Relaxed structures: P42/mnm MoO2(100) on R-3m CdCN2(01-12)

6 cells of MoO2(100) on 4 of CdCN2(01-12), with [001] along [01-1-1]; the film is strained by −2.6% and −4.1% in the plane and +4.0% along its normal. The learned potential PET-MAD placed the film on the substrate, for up to three pairs of terminations. DFT then relaxed up to 6 Å on each side of the interface, with the rest of the substrate held and the rest of the film rigid, and the same atoms of each slab alone.

The interface (28 C, 28 Cd, 30 Mo, 56 N and 60 O atoms), relaxed in r2SCAN+rVV10:
202
Lattice="0 5.2726 0 -14.1315 0 0 0 0 46.08" pbc="T T F"
N -12.362 1.879 6.999
N -8.829 1.879 6.999
N -5.296 1.879 6.999
N -1.763 1.879 6.999
C -12.362 0.704 7.312
C -8.829 0.704 7.312
C -5.296 0.704 7.312
C -1.764 0.704 7.312
Cd -14.128 3.27 7.398
Cd -10.595 3.27 7.398
Cd -7.062 3.27 7.398
Cd -3.53 3.27 7.398
N -12.363 4.783 7.649
N -8.83 4.783 7.649
N -5.297 4.783 7.649
N -1.764 4.783 7.649
N -10.6 3.132 9.75
N -7.067 3.132 9.75
N -3.534 3.132 9.75
N -0.001 3.132 9.75
Cd -12.366 4.621 10.087
Cd -8.833 4.621 10.087
Cd -5.3 4.621 10.087
Cd -1.767 4.621 10.087
C -10.599 1.978 10.159
C -7.066 1.978 10.159
C -3.533 1.978 10.159
C 0 1.978 10.159
N -10.598 0.822 10.566
N -7.065 0.822 10.566
N -3.532 0.822 10.566
N 0.001 0.822 10.566
N -12.365 4.309 12.448
N -8.832 4.309 12.448
N -5.299 4.309 12.448
N -1.766 4.309 12.448
Cd -10.599 0.538 12.924
Cd -7.066 0.538 12.924
Cd -3.533 0.538 12.924
Cd 0 0.538 12.924
C -12.365 3.175 12.924
C -8.832 3.175 12.924
C -5.299 3.175 12.924
C -1.766 3.175 12.924
N -12.365 2.04 13.4
N -8.832 2.04 13.4
N -5.299 2.04 13.4
N -1.766 2.04 13.4
N -10.599 0.22 15.27
N -7.066 0.22 15.27
N -3.533 0.22 15.27
N 0 0.22 15.27
Cd -12.365 1.722 15.745
Cd -8.832 1.722 15.745
Cd -5.299 1.722 15.745
Cd -1.766 1.722 15.745
C -10.599 4.358 15.745
C -7.066 4.358 15.745
C -3.533 4.358 15.745
C 0 4.358 15.745
N -10.599 3.224 16.221
N -7.066 3.224 16.221
N -3.533 3.224 16.221
N 0 3.224 16.221
N -12.365 1.403 18.091
N -8.832 1.403 18.091
N -5.299 1.403 18.091
N -1.766 1.403 18.091
C -12.365 0.269 18.567
C -8.832 0.269 18.567
C -5.299 0.269 18.567
C -1.766 0.269 18.567
Cd -10.599 2.905 18.567
Cd -7.066 2.905 18.567
Cd -3.533 2.905 18.567
Cd 0 2.905 18.567
N -12.365 4.407 19.043
N -8.832 4.407 19.043
N -5.299 4.407 19.043
N -1.766 4.407 19.043
N -3.517 2.58 20.905
N -10.632 2.664 20.92
N -7.096 2.665 20.884
N -14.095 2.524 21.004
C -10.715 1.516 21.348
C -7.051 1.494 21.252
Cd -8.849 4.207 21.331
C -3.484 1.436 21.354
Cd -1.75 4.043 21.436
Cd -12.396 4.09 21.381
Cd -5.29 4.085 21.372
C -14.085 1.412 21.531
N -7.009 0.331 21.623
N -3.457 0.295 21.802
N -10.786 0.374 21.786
N -14.075 0.292 22.045
N -5.363 3.887 23.717
N -8.873 4.084 23.651
N -8.831 1.65 23.819
C -8.855 2.851 23.775
N -1.778 3.679 23.793
Cd -7.087 0.175 24.018
Cd -3.608 0.045 24.12
Cd -10.523 0.273 24.125
C -5.383 2.705 24.097
N -12.152 3.864 24.07
C -1.739 2.515 24.218
Cd -0.126 5.087 24.378
N -5.394 1.548 24.462
N -1.736 1.378 24.656
C -11.838 2.913 24.758
N -11.544 1.945 25.484
O -8.152 0.267 26.279
O -8.133 2.899 26.303
O -13.365 0.18 26.413
O -3.674 0.178 26.39
O -3.571 2.935 26.365
O -13.897 2.947 26.616
Mo -12.516 1.787 27.325
Mo -3.139 1.565 27.626
Mo -7.825 4.217 27.649
Mo -7.893 1.588 27.674
Mo -12.813 4.133 27.673
Mo -3.196 4.187 27.753
O -1.844 0.232 28.288
O -11.458 0.283 28.28
O -6.565 0.297 28.327
O -6.576 2.867 28.347
O -1.874 2.875 28.356
O -11.415 2.948 28.497
O -13.712 1.559 29.024
O -9.169 1.596 29.031
O -9.066 4.242 28.986
O -4.275 1.565 29.067
O -4.425 4.201 29.135
O -13.802 4.159 29.223
Mo -10.328 0.176 30.025
Mo -5.539 0.37 30.11
Mo -0.793 0.368 30.078
Mo -0.805 2.724 30.081
Mo -5.537 2.765 30.113
Mo -10.293 3.034 30.055
O -11.377 1.586 31.031
O -6.648 4.204 31.014
O -1.942 4.191 30.99
O -2.031 1.543 31.074
O -6.739 1.567 31.1
O -11.46 4.239 31.087
O -9.052 0.236 31.54
O -13.773 0.277 31.598
O -4.351 0.261 31.594
O -13.778 2.86 31.61
O -9.046 2.908 31.571
O -4.348 2.876 31.595
Mo -12.636 1.57 32.6
Mo -7.926 1.57 32.6
Mo -3.215 1.57 32.6
Mo -12.636 4.207 32.6
Mo -7.926 4.207 32.6
Mo -3.215 4.207 32.6
O -11.543 0.251 33.68
O -6.832 0.251 33.68
O -2.122 0.251 33.68
O -11.543 2.887 33.68
O -6.832 2.887 33.68
O -2.122 2.887 33.68
O -13.891 1.567 34.12
O -9.18 1.567 34.12
O -4.47 1.567 34.12
O -13.891 4.204 34.12
O -9.18 4.204 34.12
O -4.47 4.204 34.12
Mo -10.301 0.249 35.118
Mo -5.59 0.249 35.118
Mo -0.88 0.249 35.118
Mo -10.301 2.886 35.118
Mo -5.59 2.886 35.118
Mo -0.88 2.886 35.118
O -11.414 1.569 36.238
O -6.704 1.569 36.238
O -1.994 1.569 36.238
O -11.414 4.205 36.238
O -6.704 4.205 36.238
O -1.994 4.205 36.238
O -13.855 0.252 36.808
O -9.145 0.252 36.808
O -4.434 0.252 36.808
O -13.855 2.889 36.808
O -9.145 2.889 36.808
O -4.434 2.889 36.808
Mo -12.641 1.57 37.625
Mo -7.93 1.57 37.625
Mo -3.22 1.57 37.625
Mo -12.641 4.206 37.625
Mo -7.93 4.206 37.625
Mo -3.22 4.206 37.625
O -12.368 0.253 38.974
O -7.657 0.253 38.974
O -2.947 0.253 38.974
O -12.368 2.889 38.974
O -7.657 2.889 38.974
O -2.947 2.889 38.974

The strained slab of P42/mnm MoO2(100) alone (30 Mo and 60 O atoms), relaxed in r2SCAN+rVV10:
90
Lattice="0 5.2726 0 -14.1315 0 0 0 0 25.92" pbc="T T F"
O -12.993 0.251 6.696
O -8.283 0.293 6.696
O -3.566 0.287 6.691
O -12.989 2.923 6.693
O -8.278 2.879 6.693
O -3.571 2.887 6.695
Mo -12.578 1.588 8.004
Mo -7.889 4.221 7.995
Mo -3.157 4.224 8.002
Mo -7.924 1.587 8.066
Mo -3.23 1.586 8.056
Mo -12.652 4.222 8.057
O -11.296 0.235 8.667
O -6.586 0.266 8.667
O -1.871 0.3 8.664
O -11.292 2.938 8.665
O -6.583 2.905 8.665
O -1.874 2.873 8.666
O -13.729 1.588 9.432
O -9.015 4.223 9.447
O -4.319 4.224 9.42
O -9.16 1.587 9.467
O -4.437 1.585 9.487
O -13.87 4.222 9.479
Mo -10.282 0.15 10.467
Mo -5.572 0.15 10.466
Mo -0.859 0.389 10.467
Mo -0.861 2.785 10.467
Mo -10.281 3.023 10.469
Mo -5.57 3.023 10.466
O -11.396 1.586 11.379
O -6.687 1.588 11.384
O -1.972 4.225 11.379
O -2.07 1.585 11.458
O -11.492 4.223 11.458
O -6.779 4.222 11.452
O -4.379 0.245 11.958
O -13.802 0.29 11.961
O -9.093 0.259 11.962
O -13.802 2.883 11.961
O -9.092 2.915 11.961
O -4.38 2.928 11.959
Mo -12.667 1.587 12.983
Mo -7.956 1.587 12.983
Mo -3.246 1.587 12.983
Mo -12.667 4.223 12.983
Mo -7.956 4.223 12.983
Mo -3.246 4.223 12.983
O -11.573 0.268 14.063
O -6.863 0.268 14.063
O -2.152 0.268 14.063
O -11.573 2.904 14.063
O -6.863 2.904 14.063
O -2.152 2.904 14.063
O -13.921 1.584 14.502
O -9.211 1.584 14.502
O -4.5 1.584 14.502
O -13.921 4.221 14.502
O -9.211 4.221 14.502
O -4.5 4.221 14.502
Mo -10.331 0.266 15.501
Mo -5.621 0.266 15.501
Mo -0.91 0.266 15.501
Mo -10.331 2.903 15.501
Mo -5.621 2.903 15.501
Mo -0.91 2.903 15.501
O -11.445 1.585 16.621
O -6.734 1.585 16.621
O -2.024 1.585 16.621
O -11.445 4.222 16.621
O -6.734 4.222 16.621
O -2.024 4.222 16.621
O -13.885 0.269 17.191
O -9.175 0.269 17.191
O -4.464 0.269 17.191
O -13.885 2.905 17.191
O -9.175 2.905 17.191
O -4.464 2.905 17.191
Mo -12.671 1.587 18.008
Mo -7.961 1.587 18.008
Mo -3.25 1.587 18.008
Mo -12.671 4.223 18.008
Mo -7.961 4.223 18.008
Mo -3.25 4.223 18.008
O -12.398 0.269 19.357
O -7.688 0.269 19.357
O -2.977 0.269 19.357
O -12.398 2.905 19.357
O -7.688 2.905 19.357
O -2.977 2.905 19.357
